Relaxed structures: Cmc21 Ca3Ti2O7(100) on P63mc ZnO(11-20)

1 cell of Ca3Ti2O7(100) on 1 of ZnO(11-20), with [010] along [0001]; the film is strained by +3.0% and −3.7% in the plane and +0.6% along its normal. The learned potential PET-MAD placed the film on the substrate, for up to three pairs of terminations. DFT then relaxed up to 6 Å on each side of the interface, with the rest of the substrate held and the rest of the film rigid, and the same atoms of each slab alone.

The interface (12 Ca, 56 O, 8 Ti and 28 Zn atoms), relaxed in r2SCAN+rVV10:
104
Lattice="5.2019 0 0 0 5.5981 0 0 0 53.76" pbc="T T F"
O 3.242 0.98 6.77
O 0.642 4.628 6.773
Zn 5.065 0.711 7.016
Zn 2.465 4.895 7.018
Zn 2.601 1.911 8.341
Zn 0 3.692 8.339
O 0.631 1.843 8.392
O 3.232 3.761 8.391
O 3.218 0.95 9.988
Zn 5.193 0.916 10.022
O 0.618 4.651 9.989
Zn 2.592 4.683 10.023
O 0.627 1.866 11.611
Zn 2.603 1.866 11.611
Zn 0.002 3.732 11.611
O 3.228 3.732 11.611
Zn 0.002 0.933 13.227
O 3.228 0.933 13.227
O 0.627 4.665 13.227
Zn 2.603 4.665 13.227
O 0.627 1.866 14.843
Zn 2.603 1.866 14.843
Zn 0.002 3.732 14.843
O 3.228 3.732 14.843
Zn 0.002 0.933 16.459
O 3.228 0.933 16.459
O 0.627 4.665 16.459
Zn 2.603 4.665 16.459
O 0.627 1.866 18.075
Zn 2.603 1.866 18.075
Zn 0.002 3.732 18.075
O 3.228 3.732 18.075
Zn 0.002 0.933 19.691
O 3.228 0.933 19.691
O 0.627 4.665 19.691
Zn 2.603 4.665 19.691
O 0.627 1.866 21.307
Zn 2.603 1.866 21.307
Zn 0.002 3.732 21.307
O 3.228 3.732 21.307
O 3.226 0.927 22.918
Zn 5.198 0.928 22.911
O 0.625 4.665 22.921
Zn 2.598 4.663 22.918
O 0.626 1.871 24.51
Zn 2.597 1.86 24.53
O 3.228 3.721 24.521
Zn 5.201 3.732 24.537
O 3.218 0.913 26.147
Zn 5.193 0.942 26.12
Zn 2.603 4.644 26.142
O 0.629 4.68 26.148
O 0.604 1.89 27.688
Zn 2.574 1.863 27.715
Zn 0.012 3.745 27.745
O 3.248 3.702 27.714
O 2.745 1.203 29.594
O 0.465 4.417 29.569
Ca 0.256 1.146 29.751
Ca 2.78 4.329 29.784
O 4.452 2.56 31.273
O 3.963 5.365 31.438
Ti 2.898 1.479 31.51
Ti 0.228 4.236 31.527
O 1.845 3.054 31.694
O 1.367 0.233 31.784
O 3.231 1.34 33.442
Ca 0.341 1.68 33.423
O 5.152 4.062 33.442
Ca 2.823 4.51 33.426
O 1.349 0.258 35.072
O 1.83 3.056 35.071
Ti 2.888 1.343 35.374
Ti 0.298 4.142 35.373
O 4.427 2.581 35.622
O 3.953 5.379 35.621
Ca 0.278 1.105 37.111
Ca 2.904 3.902 37.112
O 2.574 1.528 37.285
O 0.607 4.328 37.285
O 5.174 1.532 39.346
O 3.209 4.33 39.347
Ca 2.879 1.101 39.522
Ca 0.302 3.9 39.521
O 1.83 2.58 41.01
O 1.354 5.379 41.008
Ti 0.283 1.339 41.258
Ti 2.897 4.136 41.258
O 3.951 0.26 41.561
O 4.434 3.058 41.561
O 0.661 1.292 43.183
Ca 2.942 1.684 43.175
O 2.522 4.092 43.184
Ca 0.243 4.484 43.173
O 3.921 0.292 44.823
O 4.463 3.09 44.822
Ti 0.291 1.326 45.137
Ti 2.897 4.125 45.136
O 1.86 2.543 45.383
O 1.322 5.343 45.383
Ca 2.936 1.046 46.803
Ca 0.251 3.845 46.804
O 5.162 1.55 46.994
O 3.223 4.349 46.995

The strained slab of Cmc21 Ca3Ti2O7(100) alone (12 Ca, 28 O and 8 Ti atoms), relaxed in r2SCAN+rVV10:
48
Lattice="5.2019 0 0 0 5.5981 0 0 0 30.72" pbc="T T F"
O 2.558 1.552 6.678
O 0.623 4.351 6.678
Ca 0.332 1.042 6.87
Ca 2.85 3.84 6.87
O 4.469 2.532 8.292
O 3.913 5.331 8.292
Ti 2.891 1.324 8.539
Ti 0.294 4.125 8.539
O 1.315 0.298 8.855
O 1.864 3.097 8.855
O 3.261 1.296 10.486
Ca 0.344 1.694 10.502
O 5.121 4.095 10.486
Ca 2.838 4.493 10.502
O 1.348 0.259 12.116
O 1.829 3.057 12.115
Ti 2.886 1.344 12.418
Ti 0.297 4.143 12.417
O 4.426 2.582 12.666
O 3.952 5.38 12.665
Ca 0.277 1.106 14.155
Ca 2.903 3.903 14.156
O 2.573 1.529 14.329
O 0.606 4.329 14.329
O 5.173 1.532 16.39
O 3.208 4.331 16.391
Ca 2.878 1.102 16.565
Ca 0.301 3.901 16.565
O 1.829 2.581 18.054
O 1.353 5.38 18.052
Ti 0.282 1.34 18.302
Ti 2.896 4.137 18.302
O 3.95 0.261 18.605
O 4.433 3.059 18.605
O 0.66 1.293 20.227
Ca 2.941 1.685 20.219
O 2.521 4.093 20.227
Ca 0.242 4.485 20.217
O 3.92 0.293 21.867
O 4.462 3.091 21.866
Ti 0.29 1.327 22.18
Ti 2.896 4.126 22.18
O 1.859 2.544 22.427
O 1.321 5.344 22.427
Ca 2.935 1.047 23.847
Ca 0.25 3.846 23.848
O 5.162 1.551 24.038
O 3.222 4.35 24.039
